Relaxed structures from a DFT study of the aqueous cleavage of the Si-O bond of Si(OSiH3)3-OSiH3 (a cluster model of SiO2) by HF2⁻; 3 further explicit waters

They can include metastable forms and fragments. Learned potentials proposed many of the starting structures.

The reactants' complex (2 F, 19 H, 7 O and 5 Si atoms, charge -1, singlet), relaxed in B3LYP-D4 in a continuum of water:
33
pbc="F F F"
Si 2.895 -0.796 -2.621
O 1.727 -1.062 -1.486
Si 0.556 -0.52 -0.515
O 1.106 -0.239 0.97
Si 2.409 -0.064 1.971
O -0.075 0.865 -1.087
Si -1.025 1.419 -2.332
O -0.619 -1.648 -0.456
Si -0.943 -3.141 -1.113
F 0.018 1.657 3.444
F -1.284 -0.212 3.603
O -2.664 -0.582 1.349
O -2.989 2.122 0.701
O -0.284 2.872 1.085
H 2.694 0.537 -3.235
H 2.787 -1.853 -3.651
H 4.222 -0.857 -1.966
H 3.557 -0.796 1.381
H 2.755 1.368 2.095
H 2.073 -0.643 3.288
H -1.219 2.869 -2.126
H -0.327 1.169 -3.615
H -2.322 0.706 -2.323
H 0.087 -4.11 -0.673
H -2.277 -3.542 -0.621
H -0.942 -3.039 -2.59
H -0.627 0.72 3.525
H -2.043 -0.997 0.724
H -2.15 -0.487 2.187
H -2.9 1.16 0.889
H -2.082 2.471 0.84
H 0.015 2.238 0.41
H -0.128 2.417 1.947

The products' complex (2 F, 19 H, 7 O and 5 Si atoms, charge -1, singlet), relaxed in B3LYP-D4 in a continuum of water:
33
pbc="F F F"
Si 1.306 -2.797 -0.218
O 0.571 -1.477 0.436
Si 1.077 0.073 0.756
O 2.002 0.384 2.101
Si 3.621 0.408 2.395
O 0.669 1.326 -0.276
Si 1.523 2.037 -1.504
O -2.592 -0.464 -1.393
Si -1.609 -1.237 -2.473
F 2.537 -0.201 -0.186
F -0.349 0.359 1.659
O -3.598 1.609 1.712
O -2.036 1.985 -0.566
O -2.706 -0.994 1.352
H 1.597 -2.616 -1.661
H 0.367 -3.934 -0.062
H 2.565 -3.119 0.497
H 3.788 0.761 3.827
H 4.242 -0.917 2.158
H 4.313 1.43 1.572
H 2.799 2.605 -1.009
H 1.79 1.104 -2.621
H 0.668 3.141 -2.003
H -0.307 -0.541 -2.599
H -1.399 -2.624 -1.994
H -2.252 -1.294 -3.812
H -3.426 0.637 1.66
H -4.544 1.71 1.53
H -2.399 0.494 -1.158
H -2.563 1.969 0.267
H -1.107 1.814 -0.298
H -2.745 -0.967 0.371
H -1.805 -0.661 1.54

An intermediate (2 F, 19 H, 7 O and 5 Si atoms, charge -1, singlet), relaxed in B3LYP-D4 in a continuum of water:
33
pbc="F F F"
Si 3.896 0.783 0.436
O 2.488 0.531 -0.373
Si 0.937 0.106 0.073
O 0.49 -1.515 0.162
Si 0.201 -2.61 -1.044
O -0.172 1.272 0.506
Si -0.513 2.052 1.913
O 0.411 0.185 -1.609
Si 1.216 0.704 -2.939
F 1.457 -0.009 1.738
F -4.401 1.13 1.948
O -3.269 -0.619 0.722
O -2.302 0.372 -1.612
O -1.326 -1.822 2.23
H 4.365 -0.445 1.123
H 3.773 1.882 1.425
H 4.907 1.172 -0.579
H 0.153 -3.937 -0.38
H 1.295 -2.618 -2.043
H -1.096 -2.381 -1.72
H -0.991 1.127 2.969
H -1.594 3.022 1.612
H 0.664 2.801 2.419
H 0.26 0.625 -4.075
H 2.387 -0.146 -3.27
H 1.668 2.113 -2.817
H -3.904 0.406 1.434
H -2.857 -0.276 -0.115
H -2.547 -1.035 1.258
H -2.611 -0.198 -2.332
H -1.314 0.31 -1.644
H -1.104 -1.239 2.972
H -0.564 -1.744 1.612

An intermediate (2 F, 19 H, 7 O and 5 Si atoms, charge -1, singlet), relaxed in B3LYP-D4 in a continuum of water:
33
pbc="F F F"
Si -1.709 1.136 -2.23
O -0.257 0.486 -1.782
Si 0.686 0.532 -0.416
O 1.202 1.99 0.175
Si 2.534 2.948 0.02
O 0.929 -0.87 0.419
Si 2.085 -2.043 0.43
O -0.851 0.813 0.621
Si -1.069 2.088 1.687
F 2.111 0.322 -1.338
F -2.214 -1.074 0.931
O -0.243 -2.189 -2.885
O -1.037 -1.745 3.292
O -1.557 -3.157 -0.628
H -1.827 2.532 -1.745
H -2.839 0.332 -1.712
H -1.742 1.123 -3.71
H 2.717 3.378 -1.387
H 3.752 2.241 0.485
H 2.303 4.138 0.871
H 2.225 -2.69 -0.895
H 1.655 -3.058 1.421
H 3.396 -1.487 0.845
H -0.029 2.109 2.738
H -2.385 1.824 2.318
H -1.127 3.38 0.973
H -1.533 -0.113 0.756
H -1.01 -3.741 -0.081
H -0.089 -1.259 -2.64
H -0.124 -1.452 3.158
H -1.482 -1.535 2.441
H -1.783 -2.397 -0.041
H -0.69 -2.562 -2.09
